Relaxed surfaces of Y2Bi2O (C2/m)

Miller indices refer to the conventional cell with roughly a = 13.5 Å, b = 4.1 Å, c = 11.4 Å, beta = 123.7°. A slab's termination, or an adsorbate's site, needn't be the most stable one. Unless it was free, the lattice is the bulk crystal's, which may come from another functional.

A (20-1) slab with H added as an adsorbate (Bi16HO8Y16), relaxed in RPBE with the first 28 atoms held:
41
Lattice="8.3083 0 0 -2.0771 9.5725 0 0 0 28.1268" pbc="T T F"
Bi 2.077 3.462 6.355
Bi 6.231 3.462 6.355
Bi 0 8.834 7.912
Bi 4.154 8.834 7.912
Y 0 5.386 8.175
Y 4.154 5.386 8.175
Y 0 1.888 8.314
Y 4.154 1.888 8.314
O 2.077 5.773 9.218
O 6.231 5.773 9.218
O 0 3.72 9.623
O 4.154 3.72 9.623
Y 2.077 7.696 10.238
Y 6.231 7.696 10.238
Y 2.077 4.003 10.598
Y 6.231 4.003 10.598
Bi 2.077 0.629 10.709
Bi 6.231 0.629 10.709
Bi 0 6.513 12.449
Bi 4.154 6.513 12.449
Bi 0 3.43 13.178
Bi 4.154 3.43 13.178
Bi 2.077 9.314 14.917
Bi 6.231 9.314 14.917
Y 2.077 5.94 15.029
Y 6.231 5.94 15.029
Y 2.077 2.246 15.388
Y 6.231 2.246 15.388
O 0.019 6.213 16.022
O 4.136 6.212 16.024
O 2.082 4.192 16.442
O 6.226 4.172 16.436
Y -0.055 8.094 17.241
Y 4.208 8.092 17.241
Y -0.029 4.558 17.459
Y 4.182 4.557 17.464
Bi -0.002 1.132 17.718
Bi 4.156 1.079 17.747
H 2.07 4.836 19.007
Bi 6.234 6.499 19.235
Bi 2.078 6.704 19.417

A (20-1) slab with H added as an adsorbate (Bi16HO8Y16), relaxed in RPBE with the first 28 atoms held:
41
Lattice="8.3083 0 0 -2.0771 9.5725 0 0 0 28.1268" pbc="T T F"
Bi 2.077 3.462 6.355
Bi 6.231 3.462 6.355
Bi 0 8.834 7.912
Bi 4.154 8.834 7.912
Y 0 5.386 8.175
Y 4.154 5.386 8.175
Y 0 1.888 8.314
Y 4.154 1.888 8.314
O 2.077 5.773 9.218
O 6.231 5.773 9.218
O 0 3.72 9.623
O 4.154 3.72 9.623
Y 2.077 7.696 10.238
Y 6.231 7.696 10.238
Y 2.077 4.003 10.598
Y 6.231 4.003 10.598
Bi 2.077 0.629 10.709
Bi 6.231 0.629 10.709
Bi 0 6.513 12.449
Bi 4.154 6.513 12.449
Bi 0 3.43 13.178
Bi 4.154 3.43 13.178
Bi 2.077 9.314 14.917
Bi 6.231 9.314 14.917
Y 2.077 5.94 15.029
Y 6.231 5.94 15.029
Y 2.077 2.246 15.388
Y 6.231 2.246 15.388
O 4.155 6.21 15.975
O 0 6.239 16.064
O 2.044 4.179 16.418
O 6.263 4.177 16.42
Y 4.155 8.102 17.227
Y 4.155 4.531 17.414
Y -0.003 8.059 17.367
Y 0.002 4.582 17.493
Bi 0.007 1.114 17.719
Bi 4.147 1.108 17.712
H -0.014 6.397 18.793
Bi 2.372 6.47 19.37
Bi 5.935 6.466 19.375

A (20-1) slab with H added as an adsorbate (Bi16HO8Y16), relaxed in RPBE with the first 28 atoms held:
41
Lattice="8.3083 0 0 -2.0771 9.5725 0 0 0 28.1268" pbc="T T F"
Bi 2.077 3.462 6.355
Bi 6.231 3.462 6.355
Bi 0 8.834 7.912
Bi 4.154 8.834 7.912
Y 0 5.386 8.175
Y 4.154 5.386 8.175
Y 0 1.888 8.314
Y 4.154 1.888 8.314
O 2.077 5.773 9.218
O 6.231 5.773 9.218
O 0 3.72 9.623
O 4.154 3.72 9.623
Y 2.077 7.696 10.238
Y 6.231 7.696 10.238
Y 2.077 4.003 10.598
Y 6.231 4.003 10.598
Bi 2.077 0.629 10.709
Bi 6.231 0.629 10.709
Bi 0 6.513 12.449
Bi 4.154 6.513 12.449
Bi 0 3.43 13.178
Bi 4.154 3.43 13.178
Bi 2.077 9.314 14.917
Bi 6.231 9.314 14.917
Y 2.077 5.94 15.029
Y 6.231 5.94 15.029
Y 2.077 2.246 15.388
Y 6.231 2.246 15.388
O -0.024 6.22 16.044
O 4.179 6.223 16.042
O 2.076 4.169 16.413
O 6.231 4.203 16.468
Y 0.045 8.099 17.272
Y 4.107 8.102 17.273
Y 0.075 4.527 17.46
Y 4.082 4.531 17.456
Bi 0.005 1.099 17.727
Bi 4.149 1.131 17.719
Bi 6.23 6.311 19.115
Bi 2.076 6.485 19.227
H 6.251 7.119 20.704

A (20-1) slab with OH added as an adsorbate (Bi16HO9Y16), relaxed in RPBE with the first 28 atoms held:
42
Lattice="8.3083 0 0 -2.0771 9.5725 0 0 0 28.1268" pbc="T T F"
Bi 2.077 3.462 6.355
Bi 6.231 3.462 6.355
Bi 0 8.834 7.912
Bi 4.154 8.834 7.912
Y 0 5.386 8.175
Y 4.154 5.386 8.175
Y 0 1.888 8.314
Y 4.154 1.888 8.314
O 2.077 5.773 9.218
O 6.231 5.773 9.218
O 0 3.72 9.623
O 4.154 3.72 9.623
Y 2.077 7.696 10.238
Y 6.231 7.696 10.238
Y 2.077 4.003 10.598
Y 6.231 4.003 10.598
Bi 2.077 0.629 10.709
Bi 6.231 0.629 10.709
Bi 0 6.513 12.449
Bi 4.154 6.513 12.449
Bi 0 3.43 13.178
Bi 4.154 3.43 13.178
Bi 2.077 9.314 14.917
Bi 6.231 9.314 14.917
Y 2.077 5.94 15.029
Y 6.231 5.94 15.029
Y 2.077 2.246 15.388
Y 6.231 2.246 15.388
O -0.102 6.236 16.124
O 4.259 6.203 16.127
O 6.257 4.176 16.336
O 2.017 4.152 16.407
Y 0.133 8.128 17.282
Y 4.028 8.11 17.275
Y 4.286 4.531 17.589
Y -0.071 4.576 17.581
Bi 4.168 1.164 17.694
Bi -0.011 1.106 17.751
O 6.243 4.526 18.888
Bi 2.084 6.474 19.205
Bi 6.229 8.226 19.532
H 6.239 4.707 19.84

A (20-1) slab with OH added as an adsorbate (Bi16HO9Y16), relaxed in RPBE with the first 28 atoms held:
42
Lattice="8.3083 0 0 -2.0771 9.5725 0 0 0 28.1268" pbc="T T F"
Bi 2.077 3.462 6.355
Bi 6.231 3.462 6.355
Bi 0 8.834 7.912
Bi 4.154 8.834 7.912
Y 0 5.386 8.175
Y 4.154 5.386 8.175
Y 0 1.888 8.314
Y 4.154 1.888 8.314
O 2.077 5.773 9.218
O 6.231 5.773 9.218
O 0 3.72 9.623
O 4.154 3.72 9.623
Y 2.077 7.696 10.238
Y 6.231 7.696 10.238
Y 2.077 4.003 10.598
Y 6.231 4.003 10.598
Bi 2.077 0.629 10.709
Bi 6.231 0.629 10.709
Bi 0 6.513 12.449
Bi 4.154 6.513 12.449
Bi 0 3.43 13.178
Bi 4.154 3.43 13.178
Bi 2.077 9.314 14.917
Bi 6.231 9.314 14.917
Y 2.077 5.94 15.029
Y 6.231 5.94 15.029
Y 2.077 2.246 15.388
Y 6.231 2.246 15.388
O 4.203 6.199 15.864
O 0.004 6.23 16.129
O 2.048 4.164 16.476
O 6.162 4.168 16.461
Y 4.16 8.127 17.155
Y 4.123 4.647 17.412
Y -0.056 8.013 17.444
Y -0.058 4.457 17.45
Bi 0 1.101 17.714
Bi 4.123 1.076 17.741
O 2.672 6.632 17.818
H 2.064 6.599 18.604
Bi 5.809 6.614 19.377
Bi 0.276 6.021 20.206

A (20-1) slab with OH added as an adsorbate (Bi16HO9Y16), relaxed in RPBE with the first 28 atoms held:
42
Lattice="8.3083 0 0 -2.0771 9.5725 0 0 0 28.1268" pbc="T T F"
Bi 2.077 3.462 6.355
Bi 6.231 3.462 6.355
Bi 0 8.834 7.912
Bi 4.154 8.834 7.912
Y 0 5.386 8.175
Y 4.154 5.386 8.175
Y 0 1.888 8.314
Y 4.154 1.888 8.314
O 2.077 5.773 9.218
O 6.231 5.773 9.218
O 0 3.72 9.623
O 4.154 3.72 9.623
Y 2.077 7.696 10.238
Y 6.231 7.696 10.238
Y 2.077 4.003 10.598
Y 6.231 4.003 10.598
Bi 2.077 0.629 10.709
Bi 6.231 0.629 10.709
Bi 0 6.513 12.449
Bi 4.154 6.513 12.449
Bi 0 3.43 13.178
Bi 4.154 3.43 13.178
Bi 2.077 9.314 14.917
Bi 6.231 9.314 14.917
Y 2.077 5.94 15.029
Y 6.231 5.94 15.029
Y 2.077 2.246 15.388
Y 6.231 2.246 15.388
O 4.144 6.22 15.987
O 0.062 6.263 16.121
O 6.219 4.171 16.428
O 2.105 4.19 16.461
Y -0.061 8.133 17.238
Y 4.181 8.156 17.162
Y 4.154 4.546 17.437
Y -0.022 4.43 17.533
Bi 0.013 1.121 17.687
Bi 4.14 1.076 17.734
Bi 6.173 6.7 19.3
O 0.413 3.979 19.478
Bi 3.129 6.535 19.733
H 0.418 3.98 20.442
